Relaxed point defects in IAgCaSrO6 (P21)

Each is one defect in a periodic cell, named by the atoms that it adds and removes. Nearby atoms may have rearranged, and its site needn't be the most stable one. Unless it was free, the lattice is the bulk crystal's, which may come from another functional.

O in place of one I atom (Ag8Ca8I7O49Sr8, charge -5, atomic moments summing to 1.8 μB), loosely relaxed in r2SCAN:
80
Lattice="-11.3413 0 -0.1718 -5.5743 6.0198 7.9792 5.5743 6.0198 -7.9792" pbc="T T T"
Ag -4.446 6.161 -6.413
Ag 1.456 5.904 -5.832
O -6.599 7.364 -5.813
O -0.542 7.405 -5.531
O -7.803 3.394 -4.61
O -1.765 3.399 -4.357
O -4.13 5.883 -4.318
Sr -6.736 5.635 -4.038
Sr -1.784 5.826 -4
Sr 1.261 8.596 -4.014
Sr -4.235 3.282 -3.862
Sr -4.465 8.258 -3.716
O 2.098 6.331 -3.621
O 0.476 4.47 -2.731
O -6.387 7.446 -2.587
O -0.224 6.999 -2.431
O -5.715 4.289 -2.161
Ag -7.317 2.871 -2.08
Ag -7.431 9.201 -2.101
Ag -1.273 3.009 -2.025
Ag -1.286 9.291 -1.974
O -2.631 4.621 -1.933
I 1.278 5.972 -1.939
O -3.005 8.071 -1.687
O -3.548 1.766 -1.647
O -8.587 4.936 -1.59
O -9.086 1.538 -1.356
O -9.295 7.531 -1.391
O -8.521 10.986 -1.428
Ca -6.679 6.195 -0.788
O -4.306 6.26 -0.558
O -10.899 5.508 -0.479
Ca -1.9 6.433 -0.497
O -10.825 11.674 -0.453
Ca -4.19 3.693 -0.429
Ca -4.163 9.269 -0.157
O -4.639 11.744 -0.204
Ca -7.01 0.392 -0.015
Ca -1.7 0.406 0.068
O -0.637 2.565 0.108
Ca -9.771 3.456 0.073
O -6.454 8.49 0.104
Ca -9.767 9.413 0.066
O -6.277 2.694 0.211
O -0.574 8.483 0.206
O -4.93 5.646 0.569
O -2.103 4.64 1.095
O -2.263 10.429 1.089
O -3.034 2.167 1.264
O -7.963 4.534 1.344
O -7.733 10.584 1.264
O -8.478 1.921 1.357
Ag -9.942 6.342 1.434
O -2.852 7.894 1.467
O -8.625 8.173 1.688
I -1.434 3.031 1.778
I -6.928 8.969 1.836
I -7.017 2.981 1.899
I -1.344 8.945 1.859
O -5.273 9.878 1.98
O -11.183 10.018 2.034
O -11.127 3.824 2.115
Ag -3.835 5.739 2.449
O -5.593 4.024 2.484
O -6.107 7.438 2.51
O -11.784 7.507 2.477
O -13.463 3.476 3.287
O -7.742 3.153 3.631
Sr -12.203 5.568 3.772
Sr -7.135 5.679 3.794
Sr -4.293 8.648 3.857
O -9.578 6.425 4.114
O -3.24 6.353 4.467
O -5.029 4.522 5.342
O -10.576 4.412 5.539
O -5.61 7.085 5.47
O -11.601 6.818 5.828
I -15.518 6.035 5.904
I -9.861 6.102 5.952
O -8.132 5.377 6.141

O in place of one I atom (Ag8Ca8I7O49Sr8, charge +2, atomic moments summing to 0.9 μB), loosely relaxed in r2SCAN:
80
Lattice="-11.3413 0 -0.1718 -5.5743 6.0198 7.9792 5.5743 6.0198 -7.9792" pbc="T T T"
Ag -4.414 6.048 -6.28
Ag 1.43 5.981 -5.881
O -6.391 7.374 -5.679
O -0.586 7.441 -5.551
O -7.704 3.347 -4.508
O -4.179 5.945 -4.289
Sr 1.192 8.679 -4.063
Sr -6.821 5.64 -3.911
Sr -1.693 5.703 -3.947
Sr -4.448 8.457 -3.944
O 2.034 6.341 -3.688
O 0.436 4.452 -2.694
O -6.279 7.531 -2.379
O -5.681 4.006 -2.271
O -0.21 7 -2.335
Ag -7.331 9.138 -2.154
Ag -7.243 2.831 -2.061
I 1.324 5.96 -1.977
Ag -1.422 9.18 -1.975
Ag -1.251 3.012 -1.927
O -2.489 4.585 -1.662
O -8.472 4.918 -1.73
O -8.402 10.953 -1.575
O -3.383 1.675 -1.546
O -4.063 6.293 -1.5
O -3.336 7.514 -1.502
O -8.913 1.556 -1.431
O -9.138 7.485 -1.437
O -10.709 5.513 -0.445
O -10.607 11.798 -0.389
Ca -4.263 3.516 -0.337
O -4.669 6.049 -0.26
Ca -7.095 6.421 -0.341
Ca -1.576 6.291 -0.191
O -4.661 11.757 -0.171
O -6.625 8.812 -0.102
Ca -9.895 9.387 -0.099
Ca -7.004 0.297 -0.015
Ca -1.616 0.394 0.047
Ca -9.805 3.372 0.039
Ca -4.227 9.383 -0.046
O -6.455 2.625 0.136
O -0.75 8.583 0.13
O -0.743 2.646 0.238
O -2.344 10.5 1.23
O -8.023 4.519 1.285
O -7.963 10.658 1.414
O -8.617 1.924 1.529
O -2.11 4.685 1.534
O -2.899 7.946 1.537
O -8.679 8.125 1.503
O -3 2.169 1.583
Ag -9.864 6.131 1.649
I -12.717 3.01 1.818
I -7.064 9.03 1.775
I -7.076 2.992 1.892
I -1.373 9.007 1.869
O -5.442 9.963 1.944
O -11.174 10.092 1.967
Ag -4.068 5.89 2.085
O -6.169 7.389 2.061
O -11.092 3.873 2.219
O -5.559 4.073 2.199
O -11.71 7.561 2.349
O -7.39 9.2 3.622
O -13.301 3.343 3.67
O -7.634 3.272 3.683
Sr -12.342 5.702 3.77
Sr -4.316 8.697 3.774
Sr -7.041 5.769 3.859
Sr -9.903 8.925 3.897
O -9.506 6.383 4.153
O -3.379 6.373 4.334
O -5.05 4.566 5.437
O -10.617 4.396 5.591
O -5.586 7.175 5.561
O -11.512 6.912 5.819
I -15.45 6.066 5.851
I -9.811 6.061 5.987
O -8.139 5.218 6.203

O in place of one I atom (Ag8Ca8I7O49Sr8, charge -2, atomic moments summing to 2.8 μB), loosely relaxed in r2SCAN:
80
Lattice="-11.3413 0 -0.1718 -5.5743 6.0198 7.9792 5.5743 6.0198 -7.9792" pbc="T T T"
Ag -4.421 6.121 -6.325
Ag 1.524 5.912 -5.824
O -6.562 7.306 -5.844
O -0.594 7.427 -5.609
O -7.819 3.429 -4.556
O -1.809 3.304 -4.293
O -4.114 5.966 -4.253
Sr 1.218 8.65 -4.146
Sr -1.698 5.801 -3.988
Sr -6.721 5.659 -3.945
Sr -4.386 8.361 -3.705
O 2.114 6.394 -3.612
O 0.397 4.543 -2.725
O -0.166 7.095 -2.386
O -5.682 4.044 -2.307
O -6.185 7.35 -2.348
Ag -7.338 2.81 -2.168
Ag -7.367 9.065 -2.148
Ag -1.358 3.059 -1.984
I 1.306 5.998 -1.945
Ag -1.286 9.332 -1.889
O -3.505 1.722 -1.63
O -8.575 4.89 -1.643
O -2.839 4.897 -1.587
O -2.947 8.1 -1.601
O -3.987 5.886 -1.456
O -8.488 10.931 -1.534
O -9.053 1.513 -1.418
O -9.142 7.471 -1.32
O -10.857 5.545 -0.471
Ca -6.931 6.311 -0.488
O -10.735 11.668 -0.422
Ca -4.38 3.437 -0.321
Ca -1.751 6.529 -0.3
O -4.613 5.74 -0.176
O -4.684 11.775 -0.181
Ca -4.173 9.355 -0.104
Ca -7.062 0.324 -0.043
Ca -1.621 0.446 0.045
Ca -9.829 3.424 0.042
Ca -9.747 9.402 0.024
O -6.505 2.629 0.092
O -0.723 2.674 0.147
O -6.517 8.637 0.079
O -0.565 8.557 0.249
O -2.277 10.476 1.123
O -8.008 4.56 1.29
O -3.044 2.255 1.397
O -2 4.753 1.446
O -7.841 10.618 1.379
O -8.609 1.948 1.463
Ag -9.957 6.236 1.533
O -2.822 7.927 1.5
O -8.619 8.127 1.659
I -7.087 2.992 1.845
I -1.387 3.027 1.894
I -6.963 9.005 1.86
I -1.342 9.026 1.906
O -5.339 9.933 2.05
Ag -4.015 5.868 2.132
O -11.183 10.114 2.075
O -11.056 3.768 2.199
O -5.553 4.042 2.154
O -6.089 7.406 2.364
O -11.729 7.603 2.518
O -13.338 3.312 3.491
O -7.616 3.254 3.632
Sr -12.323 5.596 3.741
Sr -7.107 5.724 3.84
Sr -4.338 8.661 3.913
Sr -9.886 8.953 3.951
O -9.564 6.359 4.132
O -3.368 6.299 4.37
O -5.07 4.473 5.358
O -5.641 7.046 5.529
O -10.64 4.395 5.594
O -11.588 6.85 5.799
I -15.518 6 5.872
I -9.878 6.07 5.972
O -8.171 5.299 6.187

Ag in place of one O atom (Ag9Ca8I8O47Sr8, charge +1), loosely relaxed in r2SCAN:
80
Lattice="-11.3413 0 -0.1718 -5.5743 6.0198 7.9792 5.5743 6.0198 -7.9792" pbc="T T T"
Ag -4.36 6.136 -6.278
Ag 1.539 5.944 -5.953
O -0.491 7.336 -5.957
O -6.115 7.482 -5.451
O -7.993 3.481 -4.606
O -1.876 3.29 -4.306
Sr -1.368 5.78 -4.14
Sr -4.192 8.682 -4.068
Sr -7.028 5.688 -4.05
Sr 1.197 8.666 -4.05
O -3.792 6.212 -3.731
O 1.956 6.343 -3.626
Ag -7.624 2.293 -2.832
O -5.31 4.424 -2.555
O 0.419 4.488 -2.545
O -5.904 7.003 -2.251
O -0.228 7.041 -2.274
Ag -7.209 8.982 -2.214
I -4.361 5.983 -1.956
Ag -1.395 3.095 -1.867
I 1.314 6.011 -1.884
Ag -1.346 9.181 -1.823
O -8.485 4.982 -1.616
O -3.421 1.596 -1.456
O -2.839 4.935 -1.544
O -9.129 7.548 -1.414
O -3.412 7.528 -1.426
O -9.062 1.453 -1.268
Ag -6.547 3.656 -0.875
O -10.722 5.596 -0.353
O -10.757 11.555 -0.434
O -5.003 5.587 -0.215
O -4.771 11.629 -0.21
Ca -7.116 0.213 -0.077
Ca -1.569 0.37 -0.133
Ca -1.573 6.397 -0.11
Ca -7.265 6.522 -0.061
Ca -9.782 9.416 -0.06
Ca -9.783 3.414 0.004
O -6.566 8.786 0.045
Ca -4.22 9.33 -0.025
Ca -3.836 3.408 0.131
O -0.591 2.537 0.286
O -0.591 8.536 0.277
O -2.295 10.48 1.102
O -2.145 4.498 1.352
O -7.992 10.656 1.413
O -7.935 4.735 1.497
O -2.866 7.922 1.459
O -2.763 1.895 1.568
O -8.632 2.063 1.557
O -8.651 8.102 1.556
I -6.959 3.021 1.718
I -12.593 2.944 1.833
Ag -9.963 6.139 1.779
I -7.052 9.064 1.844
I -1.395 9.032 1.904
O -5.274 3.954 2.056
Ag -4.112 5.984 2.058
O -5.463 10.038 2.08
O -11.08 4 2.21
O -11.262 10.117 2.173
O -6.176 7.442 2.266
O -11.858 7.585 2.567
O -13.324 3.292 3.539
O -7.276 3.145 3.584
Sr -12.45 5.568 3.854
Sr -7.026 5.685 3.878
Sr -4.544 8.691 3.912
Sr -9.9 8.804 3.88
O -9.497 6.359 4.183
O -3.43 6.454 4.399
O -5.094 4.543 5.291
O -10.704 4.383 5.487
O -5.702 7.079 5.645
O -11.534 6.912 5.847
I -15.551 6.002 5.901
I -9.873 6.005 6.001
O -8.227 5.096 6.179
O -14.068 4.92 6.353

Ag in place of one O atom (Ag9Ca8I8O47Sr8, charge +3), loosely relaxed in r2SCAN:
80
Lattice="-11.3413 0 -0.1718 -5.5743 6.0198 7.9792 5.5743 6.0198 -7.9792" pbc="T T T"
Ag -4.337 6.148 -6.317
Ag 1.528 5.925 -5.867
O -0.334 7.413 -5.588
O -6.022 7.438 -5.545
O -7.95 3.511 -4.564
O -1.969 3.207 -4.287
Sr -6.979 5.706 -4.039
Sr -1.401 5.673 -4.016
Sr 1.429 8.738 -3.997
Sr -4.405 8.682 -3.866
O -3.841 6.202 -3.715
O 1.99 6.384 -3.65
Ag -7.637 2.338 -2.799
O 0.476 4.474 -2.571
O -5.23 4.392 -2.406
O -0.215 7.032 -2.271
O -5.886 6.987 -2.186
Ag -7.227 8.969 -2.158
Ag -1.377 3.081 -1.916
I -4.299 6.014 -1.903
I 1.335 6.02 -1.916
Ag -1.363 9.173 -1.866
O -8.438 5.032 -1.687
O -3.429 1.633 -1.458
O -2.746 4.995 -1.55
O -3.381 7.598 -1.454
O -9.058 1.373 -1.354
O -9.122 7.574 -1.447
Ag -6.59 3.806 -0.841
O -10.787 11.544 -0.497
O -10.663 5.575 -0.374
Ca -1.597 0.361 -0.087
Ca -9.768 3.353 -0.142
O -4.874 5.663 -0.132
Ca -1.518 6.427 -0.08
Ca -7.226 6.594 -0.114
O -4.799 11.733 -0.124
Ca -9.846 9.391 -0.042
Ca -4.238 9.384 0.003
Ca -3.735 3.44 0.086
O -6.598 8.852 0.067
O -0.582 2.54 0.223
O -0.664 8.585 0.263
O -7.791 4.359 1.017
O -2.343 10.524 1.162
O -8.293 1.771 1.285
O -2.053 4.532 1.41
O -8.128 10.6 1.428
O -8.675 8.013 1.53
O -2.927 7.981 1.52
O -2.714 1.954 1.614
Ag -9.996 6.134 1.734
I -12.488 2.95 1.791
I -6.925 2.899 1.938
I -7.117 9.041 1.868
I -1.419 9.06 1.914
O -5.344 3.934 2.015
O -10.907 3.941 2.119
Ag -4.126 5.957 2.092
O -5.583 10.082 2.137
O -6.194 7.431 2.239
O -11.266 10.139 2.153
O -11.868 7.595 2.529
O -13.068 3.261 3.56
O -7.592 3.308 3.578
Sr -12.437 5.618 3.843
Sr -4.501 8.685 3.841
Sr -9.974 8.792 3.895
Sr -7.134 5.848 3.969
O -9.606 6.333 4.214
O -3.477 6.381 4.304
O -5.232 4.563 5.183
O -10.819 4.44 5.63
O -5.707 7.117 5.592
O -11.577 6.978 5.907
I -4.276 5.965 5.988
I -9.923 6.058 6.063
O -14.166 4.825 6.24
O -8.302 5.108 6.227
Ca -12.783 6.033 7.778

Ag in place of one O atom (Ag9Ca8I8O47Sr8, charge +2, atomic moments summing to 0.9 μB), loosely relaxed in r2SCAN:
80
Lattice="-11.3413 0 -0.1718 -5.5743 6.0198 7.9792 5.5743 6.0198 -7.9792" pbc="T T T"
Ag -4.376 6.146 -6.269
O -0.509 7.334 -5.986
Ag 1.524 5.951 -5.946
O -6.115 7.471 -5.474
O -7.936 3.453 -4.576
O -1.886 3.261 -4.299
Sr -1.37 5.745 -4.108
Sr -7.034 5.686 -4.045
Sr -4.272 8.669 -4.016
Sr 1.258 8.681 -4.032
O -3.79 6.21 -3.725
O 1.935 6.335 -3.651
Ag -7.641 2.309 -2.773
O -5.306 4.419 -2.53
O 0.431 4.475 -2.518
O -5.894 7.008 -2.25
O -0.233 7.042 -2.28
Ag -7.192 8.997 -2.207
Ag -1.407 3.074 -1.9
I -4.355 5.979 -1.948
I 1.314 6.02 -1.894
Ag -1.35 9.182 -1.825
O -8.469 5.008 -1.649
O -3.407 1.599 -1.458
O -2.828 4.942 -1.541
O -9.125 7.567 -1.455
O -3.413 7.525 -1.411
O -9.036 1.434 -1.264
Ag -6.596 3.743 -0.835
O -10.747 11.561 -0.445
O -10.691 5.619 -0.347
O -5.009 5.583 -0.203
O -4.746 11.635 -0.195
Ca -7.115 0.13 -0.095
Ca -1.569 0.355 -0.112
Ca -9.826 3.403 -0.053
Ca -1.558 6.405 -0.101
Ca -7.257 6.582 -0.103
Ca -9.784 9.412 -0.053
O -6.568 8.828 0.047
Ca -4.208 9.329 0.001
Ca -3.807 3.404 0.101
O -0.626 2.546 0.274
O -0.599 8.556 0.264
O -2.301 10.481 1.142
O -2.15 4.511 1.371
O -7.958 4.681 1.369
O -8.039 10.638 1.434
O -8.629 2.004 1.493
O -2.851 7.92 1.486
O -8.641 8.065 1.546
O -2.777 1.916 1.594
I -12.591 2.953 1.833
I -7.003 2.985 1.795
Ag -9.909 6.101 1.79
I -7.062 9.059 1.849
I -1.375 9.031 1.91
O -5.327 3.918 2.023
Ag -4.118 5.952 2.074
O -5.495 10.066 2.097
O -11.058 3.991 2.187
O -11.242 10.129 2.161
O -6.154 7.446 2.251
O -11.804 7.576 2.53
O -7.355 3.161 3.609
O -13.277 3.298 3.552
Sr -12.436 5.593 3.848
Sr -7.031 5.735 3.908
Sr -4.511 8.706 3.891
Sr -9.918 8.806 3.883
O -9.5 6.358 4.182
O -3.425 6.452 4.383
O -5.115 4.559 5.262
O -10.716 4.4 5.504
O -5.68 7.1 5.64
I -15.549 5.998 5.885
O -11.523 6.931 5.869
I -9.868 6.012 6.008
O -8.219 5.103 6.174
O -14.079 4.897 6.327

Ag in place of one Sr atom (Ag9Ca8I8O48Sr7, charge -1), loosely relaxed in r2SCAN:
80
Lattice="-11.3413 0 -0.1718 -5.5743 6.0198 7.9792 5.5743 6.0198 -7.9792" pbc="T T T"
Ag -4.262 6.042 -6.089
Ag 1.34 6.083 -6.099
O -6.188 7.485 -5.632
O -0.603 7.505 -5.521
O -7.702 3.249 -4.424
O -2.05 3.321 -4.344
Sr -7.055 5.679 -4.161
Sr 1.236 8.744 -4.05
Sr -4.33 8.77 -4.125
Sr -1.332 5.677 -4.043
O -3.694 6.384 -3.8
O 1.892 6.356 -3.722
O -5.169 4.474 -2.656
O 0.467 4.455 -2.505
O -5.869 7.027 -2.385
O -0.212 7.038 -2.246
O 0.652 10.263 -2.247
Ag -7.142 3.054 -2.076
Ag -7.192 9.079 -2.092
Ag -1.481 9.238 -2.098
Ag -1.491 2.953 -2.039
I -4.299 6.035 -2.04
I 1.351 6.03 -1.935
O -8.415 5.036 -1.789
O -2.738 5.032 -1.666
O -9.185 1.595 -1.593
O -9.06 7.576 -1.518
O -3.43 1.492 -1.382
O -3.406 7.599 -1.442
O -2.91 10.931 -1.442
O -10.587 5.654 -0.359
O -4.934 5.643 -0.313
O -5.084 11.643 -0.254
O -10.589 11.701 -0.284
Ca -7.168 6.42 -0.24
Ca -1.533 0.339 -0.104
Ca -7.249 0.399 -0.122
Ca -9.807 3.394 -0.121
Ca -1.511 6.42 -0.111
Ca -9.859 9.408 -0.121
Ca -4.116 3.385 -0.025
Ca -4.159 9.401 0.046
O -6.358 2.563 0.056
O -6.399 8.647 0.123
O -0.68 2.602 0.157
O -0.77 8.68 0.179
O -7.863 4.555 1.034
O -2.241 4.539 1.281
O -7.907 10.605 1.299
O -2.269 10.585 1.418
O -2.855 1.96 1.494
O -8.571 2.068 1.461
O -8.616 8.062 1.471
O -2.92 7.994 1.571
I -6.979 3.06 1.771
I -1.325 2.997 1.891
Ag -9.659 5.967 1.886
I -7.035 9.022 1.86
I -1.358 9.002 1.939
O -5.341 3.942 2.007
Ag -4.301 6.022 1.965
O -11.122 4.03 2.07
O -11.149 10.011 2.124
O -5.458 10.006 2.228
O -11.789 7.435 2.297
O -6.162 7.46 2.448
O -13.286 3.317 3.477
O -7.537 3.528 3.507
Sr -12.611 5.687 3.834
Ag -7.041 5.833 3.882
Sr -9.981 8.627 3.868
Sr -4.33 8.61 4.003
O -9.33 6.239 4.252
O -3.675 6.193 4.301
O -10.861 4.432 5.39
O -11.461 7.03 5.605
O -5.854 6.824 5.707
I -15.573 5.954 5.916
I -9.949 5.972 6.008
O -13.938 5.094 6.323

Ag in place of one Ca atom (Ag9Ca7I8O48Sr8, charge -1), loosely relaxed in r2SCAN:
80
Lattice="-11.3413 0 -0.1718 -5.5743 6.0198 7.9792 5.5743 6.0198 -7.9792" pbc="T T T"
Ag -4.239 6.04 -6.178
Ag 1.412 6.011 -6.024
O -6.138 7.461 -5.668
O -0.543 7.445 -5.605
O -2.033 3.327 -4.368
O -7.685 3.366 -4.414
Sr -6.977 5.694 -4.187
Sr -4.393 8.712 -4.085
Sr -1.403 5.726 -4.031
Sr 1.285 8.698 -4.034
O -3.811 6.315 -3.802
O 2.041 6.329 -3.705
O -5.234 4.447 -2.583
O 0.437 4.517 -2.578
O -0.087 7.124 -2.447
O -5.978 6.976 -2.349
Ag -7.169 3.044 -2.096
Ag -7.149 9.057 -2.055
Ag -1.463 3.106 -1.972
I -4.378 6.033 -2.01
I 1.367 6.044 -1.96
Ag -1.516 8.905 -1.906
O -8.456 4.989 -1.712
O -2.814 5.047 -1.65
O -9.127 1.551 -1.524
O -9.048 7.584 -1.498
O -3.588 7.683 -1.534
O -3.426 1.544 -1.439
O -10.608 5.664 -0.411
O -10.649 11.636 -0.357
O -4.996 5.643 -0.273
O -4.962 11.644 -0.271
Ca -7.195 0.385 -0.191
Ca -7.23 6.396 -0.194
Ca -1.54 0.375 -0.116
Ca -9.803 3.428 -0.08
Ca -9.823 9.386 -0.069
Ca -4.119 3.403 0.014
Ag -1.54 6.267 -0.016
Ca -4.12 9.413 0.031
O -6.36 2.636 0.072
O -6.348 8.629 0.126
O -0.684 2.619 0.171
O -0.702 8.605 0.262
O -7.913 10.571 1.232
O -7.916 4.561 1.254
O -8.551 1.997 1.408
O -2.319 4.467 1.392
O -2.182 10.62 1.354
O -2.845 1.91 1.519
O -8.551 8.006 1.457
I -12.659 2.964 1.745
O -2.969 8.143 1.67
I -6.997 2.997 1.811
Ag -9.965 6.124 1.775
Ag -4.075 6.138 1.788
I -12.675 9.027 1.796
I -7.001 9.02 1.848
O -11.125 4.019 2.076
O -11.093 10.018 2.125
O -5.443 4.008 2.16
O -5.463 10.046 2.202
O -11.81 7.5 2.477
O -6.111 7.476 2.464
O -13.217 3.233 3.536
O -7.576 3.27 3.589
Sr -12.637 5.652 3.841
Sr -6.928 5.652 3.915
Sr -9.973 8.691 3.927
Sr -4.289 8.701 3.974
O -9.32 6.292 4.196
O -3.682 6.288 4.28
O -10.825 4.457 5.372
O -5.145 4.429 5.485
O -11.471 7.004 5.631
O -5.821 7 5.715
I -9.913 5.997 5.967
I -4.258 5.996 6.056
O -14.031 5.01 6.269
O -8.367 4.973 6.35

Sr in place of one O atom (Ag8Ca8I8O47Sr9, charge +2), loosely relaxed in r2SCAN:
80
Lattice="-11.3413 0 -0.1718 -5.5743 6.0198 7.9792 5.5743 6.0198 -7.9792" pbc="T T T"
Ag 1.054 6.405 -6.19
Ag -4.127 5.857 -6.104
O -6.143 7.34 -5.952
O -0.617 7.675 -5.09
Sr -4.418 8.487 -4.497
O -7.353 3.292 -4.345
Sr -7.245 5.824 -4.221
Sr 1.545 8.865 -4.126
Sr -1.19 5.506 -4.019
O 1.697 6.304 -3.904
O -3.562 6.155 -3.752
O -4.911 4.188 -2.356
O -5.711 6.762 -2.377
O 0.577 4.267 -2.325
Ag -1.531 2.9 -2.198
Sr -1.466 9.006 -2.12
I -4.106 5.818 -1.982
I 1.201 6.089 -1.978
Ag -7.447 8.89 -2.009
Ag -7.059 3.226 -1.862
O -8.407 5.362 -1.884
O -9.409 7.899 -1.826
Ag -4.843 8.816 -1.739
O -9.034 1.541 -1.591
O -2.488 4.968 -1.545
O -3.188 7.404 -1.398
O -2.812 10.934 -1.44
O -3.323 1.466 -1.259
O -10.515 11.615 -0.365
Ca -7.271 0.376 -0.272
O -10.489 5.76 -0.273
O -5.049 11.638 -0.291
Ca -9.9 3.439 -0.247
O -4.762 5.589 -0.23
Ca -7.033 6.319 -0.205
Ca -1.395 0.407 -0.012
Ca -4.069 3.327 0.014
Ca -9.762 9.341 -0.044
O -0.87 2.771 0.074
O -6.122 8.629 0.141
O -0.76 8.632 0.172
O -6.215 2.432 0.276
Ca -1.396 6.242 0.283
Ca -3.956 9.796 0.603
O -7.888 4.451 0.987
O -7.846 10.494 1.127
O -8.346 7.857 1.285
O -8.503 1.924 1.459
O -2.014 10.649 1.55
O -2.88 2.016 1.636
O -2.276 4.562 1.641
I -12.613 2.971 1.709
O -2.837 8.122 1.742
I -12.528 8.996 1.813
I -6.928 8.988 1.805
I -7.022 3.028 1.874
O -11.041 3.978 1.915
Ag -9.647 5.946 1.936
Ag -4.148 6.135 1.884
O -10.886 9.866 1.998
O -5.525 4.106 2.221
O -11.738 7.338 2.246
O -5.469 10.109 2.316
O -5.935 7.558 2.491
O -7.812 3.559 3.518
O -7.676 9.277 3.504
O -12.898 3.086 3.584
Sr -12.607 5.653 3.87
Sr -6.802 5.818 3.854
Sr -10.01 8.618 3.902
Sr -4.085 8.718 4.054
O -3.698 6.253 4.239
O -9.119 6.371 4.316
O -10.766 4.587 5.211
O -5.16 4.446 5.452
O -11.351 7.084 5.603
O -5.773 6.992 5.782
I -15.554 5.987 5.863
I -9.843 6.039 6.013
O -13.975 4.997 6.143

Sr in place of one O atom (Ag8Ca8I8O47Sr9, charge +4), loosely relaxed in r2SCAN:
80
Lattice="-11.3413 0 -0.1718 -5.5743 6.0198 7.9792 5.5743 6.0198 -7.9792" pbc="T T T"
Ag -4.224 6.029 -6.074
Ag 1.381 6.147 -6.118
O -6.578 7.501 -5.942
O -0.813 7.622 -5.316
O -7.492 3.278 -4.464
Sr -1.311 5.413 -4.245
Sr -7.132 5.67 -4.227
Sr -5.083 8.673 -4.16
O 1.787 6.419 -3.874
Sr 1.292 8.887 -3.949
O -3.635 6.485 -3.76
Sr -2.072 8.395 -3.113
O -5.17 4.414 -2.79
O 0.482 4.445 -2.625
O -5.887 6.961 -2.435
O -0.346 6.962 -2.378
Ag -1.438 3.111 -2.191
I -4.351 5.929 -2.056
I 1.297 6.053 -2.08
O -2.914 10.496 -2.061
Ag -7.225 3.05 -2.022
O -8.414 5.147 -2.01
Ag -7.286 8.98 -1.987
O -2.796 4.924 -1.695
O -9.24 7.681 -1.703
O -8.482 10.922 -1.619
O -3.443 7.432 -1.326
Ag -0.863 10.073 -1.14
O -8.794 1.452 -0.98
Ca -4.065 3.154 -0.479
O -10.59 5.634 -0.505
O -5.049 5.402 -0.396
Ca -7.216 6.33 -0.367
O -10.621 11.633 -0.26
O -4.63 11.553 -0.3
Ca -10.159 3.336 -0.243
Ca -1.517 6.316 -0.109
O -6.215 8.536 0.027
Ca -9.66 9.325 0.043
Ca -1.445 0.548 0.12
O -1.263 2.913 0.058
Ca -4.002 9.3 0.058
O -6.234 2.383 0.199
O -0.578 8.462 0.197
O -7.977 4.314 0.687
O -8.353 7.781 1.328
O -7.833 10.42 1.27
O -2.087 10.53 1.274
O -3.322 2.373 1.629
O -2.388 4.872 1.565
O -2.763 7.983 1.594
I -7.162 2.984 1.658
Ag -9.835 5.959 1.667
I -6.861 8.854 1.746
I -12.54 8.961 1.748
Ag -4.273 5.987 1.792
I -1.63 3.184 1.875
O -11.288 4.012 1.879
O -10.964 9.965 2.009
O -8.815 2.332 2.116
O -5.397 9.995 2.105
O -11.623 7.433 2.325
O -5.854 7.391 2.389
O -6.497 4.108 2.953
O -7.496 9.017 3.538
O -13.223 3.345 3.564
Sr -12.575 5.794 3.804
Sr -9.945 8.584 3.807
Sr -4.11 8.783 3.84
O -9.462 6.075 4.025
Sr -6.96 6.245 4.206
O -3.369 6.638 4.605
O -5.117 4.871 5.314
O -11.086 4.467 5.436
O -11.24 7.087 5.744
I -9.849 5.815 5.848
O -5.476 7.397 6.048
I -15.405 6.174 6.074
O -8.596 7.184 6.297
Ca -12.501 6.043 7.673

Sr in place of one O atom (Ag8Ca8I8O47Sr9, charge -2), loosely relaxed in r2SCAN:
80
Lattice="-11.3413 0 -0.1718 -5.5743 6.0198 7.9792 5.5743 6.0198 -7.9792" pbc="T T T"
Ag -4.39 6.258 -6.41
Ag 1.502 6.025 -5.915
O -0.51 7.195 -5.409
O -6.083 7.549 -5.303
O -8.074 3.494 -4.634
Sr -6.956 5.678 -4.08
Sr -1.456 5.629 -3.883
O -3.819 6.266 -3.861
Sr -4.171 8.748 -3.856
Sr 1.167 8.666 -3.927
O 2.09 6.417 -3.577
Ag -8.08 2.208 -2.907
O -5.278 4.444 -2.705
O 0.639 4.45 -2.612
Ag -7.275 8.928 -2.302
O -0.141 6.974 -2.221
O -5.954 7.062 -2.244
I -9.918 5.979 -2.046
I -4.323 6.039 -2.016
Ag -1.231 3.08 -1.812
Ag -1.369 9.239 -1.814
O -8.571 10.837 -1.736
O -2.5 4.832 -1.568
O -8.329 5.041 -1.616
O -3.227 7.938 -1.565
O -3.541 1.739 -1.473
O -9.109 7.532 -1.343
Sr -6.525 3.516 -0.97
O -8.291 1.917 -0.811
O -10.638 5.517 -0.364
O -10.893 11.497 -0.422
Ca -1.615 0.428 -0.181
Ca -1.525 6.446 -0.201
O -4.867 11.813 -0.215
O -5.145 5.347 -0.1
Ca -7.157 6.544 -0.052
Ca -9.81 9.453 -0.099
Ca -4.196 9.459 -0.108
O -6.616 8.899 -0.04
Ca -3.6 3.553 0.113
Ca -9.638 3.424 0.243
O -0.577 8.552 0.297
O -0.409 2.507 0.395
O -2.327 10.53 1.087
O -7.801 4.614 1.324
O -1.986 4.545 1.367
O -2.908 7.974 1.411
O -8.119 10.646 1.389
O -2.64 1.897 1.505
O -8.696 8.098 1.499
Ag -9.965 6.143 1.76
I -7.108 9.101 1.757
I -6.924 2.786 1.932
I -12.514 2.962 1.88
I -1.443 9.052 1.885
O -8.729 2.087 1.989
O -5.135 3.627 2.001
Ag -4.284 5.858 1.978
O -5.531 10.092 2.007
O -6.214 7.46 2.099
O -11.327 10.142 2.172
O -11.047 4.051 2.35
O -11.912 7.616 2.574
O -13.389 3.33 3.503
O -7.447 9.231 3.602
O -7.209 3.308 3.704
Sr -4.681 8.638 3.746
Sr -12.595 5.623 3.819
Sr -7.12 5.757 3.776
Sr -9.912 8.834 3.798
O -3.621 6.398 4.091
O -9.512 6.423 4.157
O -5.259 4.596 5.265
O -10.875 4.57 5.516
O -6.011 7.106 5.555
O -11.561 7.133 5.749
I -4.353 6.036 6.01
I -9.961 6.154 5.979
O -8.374 5.189 6.197
Ca -12.785 6.022 7.707
